Relaxed structures from a DFT study of the etch step (*N)3Si(NH2) + HF(g) + HF(g) → (*N)2SiF(NH2) + *NH + HF(g) (HF breaking the Si-N back bond, with a second HF as the proton's relay) on β-Si3N4(10-10) with 4.5 NH2 and 4.5 NH per nm²

They can include metastable forms, forms that only their symmetry keeps from distorting, and reference structures, such as a clean host or a free molecule. Many lattices were held, and may come from another functional. Learned potentials proposed many of the starting structures, and made any amorphous part.

A slab (2 F, 32 H, 54 N and 36 Si atoms), relaxed in r2SCAN+rVV10 with the first 48 atoms held:
124
Lattice="11.5584 0 0 -1.5723 11.451 0 0 0 25" pbc="T T F"
H 10.957 0.417 6
H 8.768 2.325 6
H 6.58 4.234 6
H 4.391 6.142 6
H 2.203 8.051 6
H 0.014 9.96 6
H 4.838 0.961 7.159
H 2.649 2.869 7.159
H 0.461 4.778 7.159
H 9.831 6.686 7.159
H 7.642 8.595 7.159
H 5.454 10.504 7.159
Si 10.872 0.317 7.477
Si 8.683 2.225 7.477
Si 6.495 4.134 7.477
Si 4.306 6.042 7.477
Si 2.118 7.951 7.477
Si -0.071 9.859 7.477
N 5.232 0.477 7.955
N 9.247 0.663 7.975
N 3.044 2.386 7.955
N 7.058 2.571 7.975
N 0.855 4.294 7.955
N 4.87 4.48 7.975
N 10.225 6.203 7.955
N 2.681 6.388 7.975
N 8.037 8.111 7.955
N 0.493 8.297 7.975
N 5.848 10.02 7.955
N 9.863 10.205 7.975
N 0.355 1.511 8.179
N 9.725 3.42 8.179
N 7.536 5.328 8.179
N 5.348 7.237 8.179
N 3.159 9.145 8.179
N 0.971 11.054 8.179
Si 1.998 1.187 8.629
Si -0.191 3.095 8.629
Si 9.18 5.003 8.629
Si 6.991 6.912 8.629
Si 4.803 8.82 8.629
Si 2.614 10.729 8.629
Si 6.138 1.516 8.997
Si 3.95 3.425 8.997
Si 1.761 5.333 8.997
Si -0.427 7.242 8.997
Si 8.943 9.15 8.997
Si 6.754 11.059 8.997
N 7.25 0.597 9.949
N 5.061 2.508 9.95
N 2.87 4.411 9.942
N 7.867 10.138 9.95
N 0.694 6.349 9.955
N 10.082 8.242 9.974
N 2.123 1.277 10.348
N -0.067 3.187 10.349
N 9.288 5.081 10.346
N 2.743 10.814 10.35
N 7.102 6.989 10.353
N 4.925 8.897 10.352
Si 3.24 0.356 11.29
Si 1.044 2.257 11.302
Si 10.398 4.147 11.299
Si 8.21 6.051 11.304
Si 6.033 7.971 11.31
Si 3.859 9.889 11.296
Si 7.362 0.724 11.681
Si 5.177 2.627 11.684
Si 2.999 4.517 11.669
Si 0.812 6.382 11.67
Si 10.104 8.343 11.706
Si 7.963 10.267 11.683
N 2.439 6.096 12.114
N 8.993 0.388 12.162
N 6.805 2.29 12.164
N 4.624 4.205 12.16
N 9.593 9.92 12.172
N 0.141 1.204 12.333
N 4.132 1.41 12.303
N 9.505 3.114 12.347
N 1.958 3.315 12.286
N -0.251 5.217 12.265
N 9.1 7.121 12.305
N 2.948 8.827 12.33
N 6.925 9.051 12.3
N 0.74 10.735 12.292
N 4.744 10.959 12.298
N 7.316 5.017 12.353
N 5.132 6.941 12.377
N 0.21 7.96 12.388
Si 10.081 1.554 12.85
Si 3.497 7.252 12.82
Si -0.871 11.093 12.825
Si 7.886 3.455 12.859
Si 5.704 5.365 12.866
Si 1.404 9.288 12.923
H 4.454 0.982 13.163
H 2.197 2.96 13.203
H 7.192 8.675 13.201
H 5.029 10.567 13.187
H -0.305 5.124 13.272
H 9.181 6.818 13.276
H -0.017 7.524 13.376
N 3.313 6.935 14.502
N -0.88 10.852 14.527
N 10.07 1.325 14.557
N 7.871 3.208 14.561
N 5.698 5.142 14.57
N 1.481 9.352 14.615
F -0.018 6.768 14.656
H 2.406 6.621 14.831
H 10.378 6.271 14.902
H 9.766 11.041 14.935
H 9.187 1.649 14.954
H 10.818 1.816 15.036
H 6.942 3.319 14.955
H 8.486 3.867 15.038
H 4.834 5.426 15.016
F 9.426 5.868 14.952
H 2.019 8.618 15.048
H -0.185 11.385 15.04
H 6.493 5.541 15.059
H 0.587 9.459 15.081
H 3.812 7.465 15.204

A slab (2 F, 32 H, 54 N and 36 Si atoms), relaxed in r2SCAN+rVV10 with the first 48 atoms held:
124
Lattice="11.5584 0 0 -1.5723 11.451 0 0 0 25" pbc="T T F"
H 10.957 0.417 6
H 8.768 2.325 6
H 6.58 4.234 6
H 4.391 6.142 6
H 2.203 8.051 6
H 0.014 9.96 6
H 4.838 0.961 7.159
H 2.649 2.869 7.159
H 0.461 4.778 7.159
H 9.831 6.686 7.159
H 7.642 8.595 7.159
H 5.454 10.504 7.159
Si 10.872 0.317 7.477
Si 8.683 2.225 7.477
Si 6.495 4.134 7.477
Si 4.306 6.042 7.477
Si 2.118 7.951 7.477
Si -0.071 9.859 7.477
N 5.232 0.477 7.955
N 9.247 0.663 7.975
N 3.044 2.386 7.955
N 7.058 2.571 7.975
N 0.855 4.294 7.955
N 4.87 4.48 7.975
N 10.225 6.203 7.955
N 2.681 6.388 7.975
N 8.037 8.111 7.955
N 0.493 8.297 7.975
N 5.848 10.02 7.955
N 9.863 10.205 7.975
N 0.355 1.511 8.179
N 9.725 3.42 8.179
N 7.536 5.328 8.179
N 5.348 7.237 8.179
N 3.159 9.145 8.179
N 0.971 11.054 8.179
Si 1.998 1.187 8.629
Si -0.191 3.095 8.629
Si 9.18 5.003 8.629
Si 6.991 6.912 8.629
Si 4.803 8.82 8.629
Si 2.614 10.729 8.629
Si 6.138 1.516 8.997
Si 3.95 3.425 8.997
Si 1.761 5.333 8.997
Si -0.427 7.242 8.997
Si 8.943 9.15 8.997
Si 6.754 11.059 8.997
N 7.266 0.615 9.934
N 5.066 2.511 9.94
N 2.873 4.415 9.945
N 0.686 6.33 9.94
N 10.055 8.225 9.94
N 7.867 10.141 9.941
N 2.102 1.241 10.363
N -0.074 3.154 10.364
N 9.297 5.08 10.366
N 7.088 6.98 10.36
N 4.92 8.9 10.364
N 2.757 10.836 10.363
Si 3.268 0.386 11.314
Si 1.06 2.254 11.324
Si 10.421 4.158 11.317
Si 8.215 6.067 11.318
Si 6.045 7.988 11.327
Si 3.898 9.931 11.31
Si 7.409 0.768 11.654
Si 5.218 2.677 11.657
Si 3.014 4.569 11.668
Si 0.802 6.437 11.66
Si 10.144 8.344 11.66
Si 8.016 10.288 11.662
N 9.043 0.417 12.132
N 6.854 2.342 12.113
N 4.649 4.245 12.141
N 2.452 6.155 12.128
N 9.665 9.959 12.103
N 0.178 7.952 12.175
N 4.189 1.467 12.265
N 1.975 3.347 12.293
N -0.205 5.202 12.3
N 9.061 7.179 12.285
N 6.954 9.089 12.306
N 4.827 10.995 12.3
N 0.201 1.218 12.432
N 9.548 3.133 12.411
N 7.34 5.048 12.411
N 5.141 6.98 12.419
N 3.057 8.969 12.497
N 0.886 10.855 12.515
Si -0.794 11.071 12.847
Si 10.115 1.555 12.865
Si 7.913 3.474 12.87
Si 5.709 5.399 12.879
Si 3.492 7.333 12.863
H 5.343 10.431 12.972
H 0.149 4.745 13.13
H 7.314 8.649 13.145
H 2.245 2.97 13.192
H 0.119 7.924 13.197
H 4.14 1.322 13.267
H 9.225 6.945 13.257
Si 1.984 9.908 13.482
H 3.687 11.299 14.308
F 1.176 8.975 14.507
N 10.054 1.283 14.579
N 7.826 3.186 14.573
N 5.636 5.139 14.588
N 3.337 7.034 14.564
N -0.977 10.738 14.569
N 2.79 10.935 14.611
F 10.042 8.294 14.815
H -1.266 9.282 14.761
H 9.121 1.457 14.947
H 6.909 3.425 14.944
H 2.387 6.938 14.9
H 9.731 11.21 14.899
H 4.737 5.437 14.962
H 10.693 1.881 15.096
H 8.519 3.695 15.112
H 6.36 5.632 15.101
H -0.2 11.044 15.147
H 3.827 7.676 15.177
H 2.855 10.59 15.559

A slab (2 F, 32 H, 54 N and 36 Si atoms), relaxed in r2SCAN+rVV10 with the first 48 atoms held:
124
Lattice="11.5584 0 0 -1.5723 11.451 0 0 0 25" pbc="T T F"
H 10.957 0.417 6
H 8.768 2.325 6
H 6.58 4.234 6
H 4.391 6.142 6
H 2.203 8.051 6
H 0.014 9.96 6
H 4.838 0.961 7.159
H 2.649 2.869 7.159
H 0.461 4.778 7.159
H 9.831 6.686 7.159
H 7.642 8.595 7.159
H 5.454 10.504 7.159
Si 10.872 0.317 7.477
Si 8.683 2.225 7.477
Si 6.495 4.134 7.477
Si 4.306 6.042 7.477
Si 2.118 7.951 7.477
Si -0.071 9.859 7.477
N 5.232 0.477 7.955
N 9.247 0.663 7.975
N 3.044 2.386 7.955
N 7.058 2.571 7.975
N 0.855 4.294 7.955
N 4.87 4.48 7.975
N 10.225 6.203 7.955
N 2.681 6.388 7.975
N 8.037 8.111 7.955
N 0.493 8.297 7.975
N 5.848 10.02 7.955
N 9.863 10.205 7.975
N 0.355 1.511 8.179
N 9.725 3.42 8.179
N 7.536 5.328 8.179
N 5.348 7.237 8.179
N 3.159 9.145 8.179
N 0.971 11.054 8.179
Si 1.998 1.187 8.629
Si -0.191 3.095 8.629
Si 9.18 5.003 8.629
Si 6.991 6.912 8.629
Si 4.803 8.82 8.629
Si 2.614 10.729 8.629
Si 6.138 1.516 8.997
Si 3.95 3.425 8.997
Si 1.761 5.333 8.997
Si -0.427 7.242 8.997
Si 8.943 9.15 8.997
Si 6.754 11.059 8.997
N 7.25 0.599 9.946
N 5.06 2.507 9.945
N 2.87 4.416 9.946
N 7.865 10.137 9.948
N 0.69 6.343 9.956
N 10.069 8.237 9.96
N 2.126 1.27 10.352
N -0.066 3.173 10.351
N 9.302 5.082 10.352
N 7.106 6.981 10.351
N 4.929 8.897 10.354
N 2.746 10.813 10.352
Si 3.236 0.341 11.296
Si 1.044 2.246 11.303
Si 10.406 4.143 11.302
Si 8.213 6.046 11.3
Si 6.035 7.964 11.305
Si 3.853 9.88 11.299
Si 7.358 0.717 11.676
Si 5.171 2.621 11.676
Si 2.985 4.524 11.675
Si 0.799 6.414 11.684
Si 10.14 8.343 11.691
Si 7.969 10.257 11.678
N 4.615 4.194 12.149
N 8.987 0.375 12.156
N 6.8 2.287 12.157
N 2.428 6.098 12.157
N 9.598 9.915 12.17
N 0.142 1.194 12.338
N 4.134 1.4 12.31
N 9.509 3.097 12.34
N 1.95 3.309 12.3
N -0.239 5.204 12.291
N 9.096 7.132 12.286
N 0.201 7.964 12.312
N 2.942 8.82 12.326
N 6.921 9.046 12.306
N 0.749 10.723 12.309
N 4.744 10.949 12.312
N 7.325 5.011 12.358
N 5.14 6.92 12.357
Si 10.078 1.535 12.841
Si 5.701 5.346 12.846
Si 3.516 7.257 12.837
Si -0.865 11.081 12.831
Si 7.893 3.44 12.854
Si 1.348 9.2 12.862
H 4.55 0.921 13.101
H 2.293 2.877 13.149
H 5.166 10.466 13.098
H 0.054 4.775 13.162
H 9.255 6.822 13.236
H 7.265 8.616 13.156
H -0.301 7.374 13.787
N 10.051 1.281 14.547
N 3.476 7.015 14.545
N -0.868 10.846 14.54
N 7.885 3.202 14.556
N 5.661 5.091 14.55
F -0.703 7.068 14.643
N 1.394 9.041 14.573
H 9.13 1.486 14.927
H 9.785 11.089 14.938
H 10.712 1.87 15.046
H 6.994 3.43 14.986
H 8.635 3.682 15.045
H 4.758 5.321 14.956
H 10.748 5.54 15.045
H 2.577 7.251 14.957
H 0.531 9.306 15.039
H 2.18 9.497 15.019
H -0.164 11.393 15.026
H 6.385 5.569 15.074
H 4.199 7.506 15.06
F 10.654 4.624 15.274

A slab (2 F, 32 H, 54 N and 36 Si atoms), relaxed in r2SCAN+rVV10 with the first 48 atoms held:
124
Lattice="11.5584 0 0 -1.5723 11.451 0 0 0 25" pbc="T T F"
H 10.957 0.417 6
H 8.768 2.325 6
H 6.58 4.234 6
H 4.391 6.142 6
H 2.203 8.051 6
H 0.014 9.96 6
H 4.838 0.961 7.159
H 2.649 2.869 7.159
H 0.461 4.778 7.159
H 9.831 6.686 7.159
H 7.642 8.595 7.159
H 5.454 10.504 7.159
Si 10.872 0.317 7.477
Si 8.683 2.225 7.477
Si 6.495 4.134 7.477
Si 4.306 6.042 7.477
Si 2.118 7.951 7.477
Si -0.071 9.859 7.477
N 5.232 0.477 7.955
N 9.247 0.663 7.975
N 3.044 2.386 7.955
N 7.058 2.571 7.975
N 0.855 4.294 7.955
N 4.87 4.48 7.975
N 10.225 6.203 7.955
N 2.681 6.388 7.975
N 8.037 8.111 7.955
N 0.493 8.297 7.975
N 5.848 10.02 7.955
N 9.863 10.205 7.975
N 0.355 1.511 8.179
N 9.725 3.42 8.179
N 7.536 5.328 8.179
N 5.348 7.237 8.179
N 3.159 9.145 8.179
N 0.971 11.054 8.179
Si 1.998 1.187 8.629
Si -0.191 3.095 8.629
Si 9.18 5.003 8.629
Si 6.991 6.912 8.629
Si 4.803 8.82 8.629
Si 2.614 10.729 8.629
Si 6.138 1.516 8.997
Si 3.95 3.425 8.997
Si 1.761 5.333 8.997
Si -0.427 7.242 8.997
Si 8.943 9.15 8.997
Si 6.754 11.059 8.997
N 7.25 0.599 9.945
N 5.061 2.508 9.945
N 2.872 4.417 9.946
N 7.864 10.136 9.947
N 0.688 6.341 9.959
N 10.071 8.238 9.954
N 7.105 6.982 10.349
N 2.125 1.271 10.354
N -0.066 3.173 10.356
N 9.3 5.073 10.352
N 4.933 8.899 10.354
N 2.747 10.814 10.353
Si 3.239 0.345 11.298
Si 1.047 2.248 11.309
Si 10.41 4.146 11.308
Si 8.214 6.048 11.294
Si 6.043 7.97 11.309
Si 3.858 9.883 11.298
Si 7.363 0.718 11.674
Si 5.175 2.626 11.674
Si 2.987 4.529 11.676
Si 0.8 6.425 11.689
Si 10.144 8.346 11.68
Si 7.968 10.255 11.678
N 8.994 0.382 12.149
N 6.806 2.291 12.149
N 9.603 9.918 12.149
N 4.618 4.198 12.152
N 2.43 6.103 12.156
N 4.138 1.407 12.311
N 1.955 3.311 12.307
N -0.239 5.214 12.294
N 9.109 7.127 12.267
N 0.206 7.981 12.306
N 2.947 8.824 12.325
N 6.928 9.047 12.309
N 0.755 10.736 12.321
N 4.746 10.955 12.312
N 0.151 1.198 12.358
N 9.519 3.106 12.364
N 7.329 5.014 12.36
N 5.142 6.923 12.355
Si 10.082 1.533 12.85
Si 7.893 3.444 12.85
Si 5.704 5.353 12.848
Si 3.52 7.261 12.836
Si -0.867 11.074 12.828
Si 1.356 9.208 12.864
H 4.555 0.924 13.099
H 2.343 2.848 13.12
H 5.156 10.48 13.108
H 0.021 4.836 13.196
H 9.243 6.817 13.219
H 7.234 8.667 13.2
H -0.371 7.498 13.824
N 3.481 7.016 14.544
N -0.899 10.779 14.529
N 10.046 1.271 14.551
N 7.854 3.189 14.556
N 5.671 5.106 14.555
N 1.42 9.052 14.576
F -0.837 7.267 14.662
H 9.726 10.887 14.916
H 9.147 1.508 14.961
H 6.952 3.443 14.952
H 4.76 5.324 14.951
H 2.586 7.257 14.96
H 9.316 8.111 14.987
H 2.23 9.482 15.006
H 10.776 1.739 15.076
H 8.575 3.688 15.066
H 6.372 5.638 15.062
H 4.212 7.499 15.057
F 8.424 8.39 15.113
H 0.573 9.339 15.054
H -0.267 11.361 15.07

A slab (2 F, 32 H, 54 N and 36 Si atoms), relaxed in r2SCAN+rVV10 with the first 48 atoms held:
124
Lattice="11.5584 0 0 -1.5723 11.451 0 0 0 25" pbc="T T F"
H 10.957 0.417 6
H 8.768 2.325 6
H 6.58 4.234 6
H 4.391 6.142 6
H 2.203 8.051 6
H 0.014 9.96 6
H 4.838 0.961 7.159
H 2.649 2.869 7.159
H 0.461 4.778 7.159
H 9.831 6.686 7.159
H 7.642 8.595 7.159
H 5.454 10.504 7.159
Si 10.872 0.317 7.477
Si 8.683 2.225 7.477
Si 6.495 4.134 7.477
Si 4.306 6.042 7.477
Si 2.118 7.951 7.477
Si -0.071 9.859 7.477
N 5.232 0.477 7.955
N 9.247 0.663 7.975
N 3.044 2.386 7.955
N 7.058 2.571 7.975
N 0.855 4.294 7.955
N 4.87 4.48 7.975
N 10.225 6.203 7.955
N 2.681 6.388 7.975
N 8.037 8.111 7.955
N 0.493 8.297 7.975
N 5.848 10.02 7.955
N 9.863 10.205 7.975
N 0.355 1.511 8.179
N 9.725 3.42 8.179
N 7.536 5.328 8.179
N 5.348 7.237 8.179
N 3.159 9.145 8.179
N 0.971 11.054 8.179
Si 1.998 1.187 8.629
Si -0.191 3.095 8.629
Si 9.18 5.003 8.629
Si 6.991 6.912 8.629
Si 4.803 8.82 8.629
Si 2.614 10.729 8.629
Si 6.138 1.516 8.997
Si 3.95 3.425 8.997
Si 1.761 5.333 8.997
Si -0.427 7.242 8.997
Si 8.943 9.15 8.997
Si 6.754 11.059 8.997
N 7.249 0.597 9.946
N 5.061 2.508 9.948
N 2.872 4.415 9.944
N 7.865 10.137 9.949
N 0.69 6.344 9.955
N 10.075 8.237 9.97
N 2.126 1.279 10.349
N -0.067 3.18 10.351
N 9.298 5.084 10.35
N 7.101 6.983 10.351
N 4.928 8.898 10.352
N 2.746 10.815 10.35
Si 3.237 0.348 11.29
Si 1.044 2.252 11.302
Si 10.405 4.149 11.302
Si 8.214 6.053 11.3
Si 6.035 7.97 11.306
Si 3.858 9.884 11.297
Si 7.361 0.719 11.676
Si 5.173 2.624 11.68
Si 2.987 4.518 11.672
Si 0.801 6.42 11.678
Si 10.145 8.344 11.706
Si 7.968 10.259 11.68
N 2.427 6.091 12.135
N 8.991 0.383 12.155
N 6.804 2.289 12.153
N 4.617 4.2 12.16
N 9.594 9.915 12.173
N 0.14 1.197 12.334
N 4.128 1.408 12.309
N 1.952 3.308 12.307
N -0.241 5.216 12.276
N 9.102 7.132 12.289
N 0.22 7.972 12.347
N 2.949 8.818 12.321
N 6.92 9.051 12.301
N 0.737 10.731 12.285
N 4.74 10.959 12.301
N 9.513 3.112 12.356
N 7.323 5.016 12.355
N 5.135 6.933 12.368
Si 10.08 1.542 12.844
Si 7.887 3.447 12.849
Si 3.501 7.251 12.81
Si -0.869 11.084 12.82
Si 5.704 5.358 12.857
Si 1.377 9.252 12.888
H 4.496 0.947 13.134
H 2.339 2.84 13.118
H -0.079 4.911 13.226
H 7.196 8.669 13.196
H 5.056 10.548 13.171
H 9.12 6.88 13.27
H -0.086 7.389 13.722
N 3.366 6.95 14.505
N -0.868 10.837 14.525
N 10.063 1.297 14.551
N 7.852 3.177 14.552
N 5.703 5.128 14.563
N 1.513 9.356 14.585
F -0.187 6.947 14.652
H 6.918 3.304 14.931
H 2.48 6.643 14.881
H 9.781 11.021 14.938
H 9.179 1.608 14.954
H 10.817 1.764 15.043
H 4.837 5.412 15.006
H 10.035 6.34 15.033
H 2.132 8.691 15.019
H -0.169 11.373 15.029
H 8.468 3.81 15.056
H 6.492 5.538 15.051
H 0.65 9.46 15.102
F 9.161 5.971 15.171
H 3.903 7.474 15.182

A slab (2 F, 32 H, 54 N and 36 Si atoms), relaxed in r2SCAN+rVV10 with the first 48 atoms held:
124
Lattice="11.5584 0 0 -1.5723 11.451 0 0 0 25" pbc="T T F"
H 10.957 0.417 6
H 8.768 2.325 6
H 6.58 4.234 6
H 4.391 6.142 6
H 2.203 8.051 6
H 0.014 9.96 6
H 4.838 0.961 7.159
H 2.649 2.869 7.159
H 0.461 4.778 7.159
H 9.831 6.686 7.159
H 7.642 8.595 7.159
H 5.454 10.504 7.159
Si 10.872 0.317 7.477
Si 8.683 2.225 7.477
Si 6.495 4.134 7.477
Si 4.306 6.042 7.477
Si 2.118 7.951 7.477
Si -0.071 9.859 7.477
N 5.232 0.477 7.955
N 9.247 0.663 7.975
N 3.044 2.386 7.955
N 7.058 2.571 7.975
N 0.855 4.294 7.955
N 4.87 4.48 7.975
N 10.225 6.203 7.955
N 2.681 6.388 7.975
N 8.037 8.111 7.955
N 0.493 8.297 7.975
N 5.848 10.02 7.955
N 9.863 10.205 7.975
N 0.355 1.511 8.179
N 9.725 3.42 8.179
N 7.536 5.328 8.179
N 5.348 7.237 8.179
N 3.159 9.145 8.179
N 0.971 11.054 8.179
Si 1.998 1.187 8.629
Si -0.191 3.095 8.629
Si 9.18 5.003 8.629
Si 6.991 6.912 8.629
Si 4.803 8.82 8.629
Si 2.614 10.729 8.629
Si 6.138 1.516 8.997
Si 3.95 3.425 8.997
Si 1.761 5.333 8.997
Si -0.427 7.242 8.997
Si 8.943 9.15 8.997
Si 6.754 11.059 8.997
N 7.252 0.601 9.947
N 5.064 2.511 9.947
N 2.874 4.411 9.94
N 0.684 6.318 9.941
N 10.055 8.234 9.95
N 7.873 10.146 9.95
N 9.288 5.081 10.35
N 2.129 1.278 10.358
N -0.065 3.187 10.352
N 7.109 6.995 10.358
N 4.929 8.906 10.361
N 2.743 10.813 10.363
Si 3.262 0.379 11.305
Si 1.061 2.281 11.304
Si 10.417 4.171 11.305
Si 8.232 6.073 11.311
Si 6.047 7.984 11.315
Si 3.876 9.906 11.31
Si 7.381 0.743 11.674
Si 5.196 2.655 11.675
Si 3.011 4.552 11.661
Si 0.806 6.43 11.665
Si 10.164 8.344 11.677
Si 7.991 10.276 11.677
N 9.016 0.402 12.147
N 4.644 4.234 12.14
N 2.455 6.132 12.103
N 0.259 8.023 12.127
N 6.826 2.314 12.154
N 9.632 9.934 12.169
N 4.169 1.427 12.31
N 1.986 3.336 12.275
N -0.235 5.24 12.272
N 9.127 7.147 12.307
N 6.947 9.066 12.308
N 4.772 10.973 12.317
N 0.165 1.237 12.364
N 9.526 3.134 12.364
N 7.338 5.043 12.374
N 5.151 6.966 12.399
N 2.974 8.865 12.388
N 0.786 10.775 12.368
Si 1.334 9.194 12.734
Si 10.089 1.57 12.849
Si 3.511 7.266 12.846
Si -0.856 11.121 12.819
Si 7.905 3.476 12.863
Si 5.719 5.384 12.866
H 4.568 0.961 13.117
H 7.295 8.621 13.149
H 5.189 10.492 13.107
H 2.115 3.075 13.243
H 9.343 6.784 13.236
H -0.364 5.183 13.276
N 3.324 6.979 14.524
N 1.12 9.008 14.541
N 10.053 1.303 14.557
N 7.885 3.23 14.569
N 5.68 5.134 14.572
N -0.841 10.922 14.559
H 0.859 8.003 14.807
H 0.307 9.637 14.795
H 9.141 1.568 14.929
F 9.895 5.819 14.907
H 2.434 6.632 14.875
H 9.775 11.008 14.938
H 1.27 0.213 15.001
H 6.967 3.407 14.967
H 8.552 3.839 15.041
H 4.794 5.404 14.987
H 10.737 1.865 15.057
H 6.436 5.579 15.08
H -0.698 6.163 15.055
F 0.526 6.563 15.114
H 1.942 9.278 15.072
H 3.851 7.484 15.222

A slab (1 F, 31 H, 54 N and 36 Si atoms), relaxed in r2SCAN+rVV10 with the first 48 atoms held:
122
Lattice="11.5584 0 0 -1.5723 11.451 0 0 0 25" pbc="T T F"
H 10.956 0.417 6
H 8.768 2.326 6
H 6.58 4.234 6
H 4.391 6.142 6
H 2.203 8.051 6
H 0.014 9.96 6
H 4.838 0.961 7.159
H 2.649 2.87 7.159
H 0.461 4.778 7.159
H 9.831 6.686 7.159
H 7.642 8.595 7.159
H 5.454 10.504 7.159
Si 10.872 0.317 7.477
Si 8.683 2.225 7.477
Si 6.495 4.134 7.477
Si 4.306 6.042 7.477
Si 2.118 7.951 7.477
Si -0.071 9.859 7.477
N 5.232 0.477 7.956
N 9.247 0.663 7.975
N 3.044 2.386 7.956
N 7.058 2.571 7.975
N 0.855 4.294 7.956
N 4.87 4.48 7.975
N 10.225 6.203 7.956
N 2.681 6.388 7.975
N 8.037 8.111 7.956
N 0.493 8.297 7.975
N 5.848 10.02 7.956
N 9.863 10.205 7.975
N 0.355 1.511 8.179
N 9.725 3.42 8.179
N 7.536 5.328 8.179
N 5.348 7.237 8.179
N 3.159 9.145 8.179
N 0.971 11.054 8.179
Si 1.998 1.186 8.629
Si -0.19 3.095 8.629
Si 9.18 5.004 8.629
Si 6.991 6.912 8.629
Si 4.802 8.82 8.629
Si 2.614 10.729 8.629
Si 6.138 1.516 8.997
Si 3.95 3.425 8.997
Si 1.761 5.333 8.997
Si -0.427 7.242 8.997
Si 8.943 9.15 8.997
Si 6.754 11.059 8.997
N 7.263 0.613 9.934
N 5.067 2.513 9.938
N 2.877 4.416 9.943
N 0.687 6.312 9.928
N 10.04 8.227 9.931
N 7.871 10.147 9.942
N 2.104 1.241 10.368
N -0.07 3.164 10.368
N 9.301 5.087 10.366
N 7.104 6.995 10.368
N 4.917 8.903 10.368
N 2.75 10.827 10.366
Si 3.263 0.38 11.324
Si 1.06 2.256 11.331
Si 10.427 4.17 11.318
Si 8.234 6.084 11.32
Si 6.05 8 11.329
Si 3.898 9.938 11.318
Si 0.812 6.446 11.649
Si 7.417 0.773 11.653
Si 5.22 2.682 11.654
Si 3.02 4.576 11.662
Si 10.164 8.369 11.655
H 0.842 8.728 11.698
Si 8.038 10.302 11.664
N 9.051 0.43 12.126
N 6.858 2.351 12.107
N 4.657 4.255 12.135
N 2.463 6.167 12.112
N 0.227 7.999 12.059
N 9.688 9.973 12.114
N 4.188 1.472 12.261
N 1.969 3.366 12.29
N -0.229 5.255 12.31
N 9.13 7.17 12.311
N 6.982 9.088 12.298
N 4.835 10.999 12.304
N 0.202 1.23 12.442
N 9.554 3.149 12.414
N 7.351 5.068 12.413
N 5.145 6.996 12.426
N 3.042 8.98 12.508
N 0.893 10.829 12.517
Si 10.119 1.566 12.879
Si 7.916 3.486 12.867
Si 5.714 5.412 12.878
Si 3.492 7.34 12.874
Si -0.786 11.099 12.923
H 5.341 10.445 12.99
H 0.135 4.8 13.137
H 7.32 8.651 13.148
H 2.208 3.008 13.207
H 9.486 6.736 13.154
H 4.204 1.28 13.255
Si 1.986 9.907 13.536
H 3.743 11.257 14.35
F 1.105 8.969 14.491
N 10.034 1.3 14.582
N 7.814 3.198 14.569
N 5.628 5.154 14.587
N 3.316 7.047 14.571
N -0.848 10.977 14.636
N 2.91 10.782 14.67
H 6.899 3.45 14.939
H 2.352 6.941 14.866
H 9.118 1.516 14.966
H 4.73 5.468 14.954
H -0.526 10.1 15.025
H 9.799 11.217 15.014
H 10.739 1.788 15.123
H 8.517 3.682 15.117
H 6.353 5.645 15.102
H 3.745 7.739 15.178
H 2.444 11.273 15.42
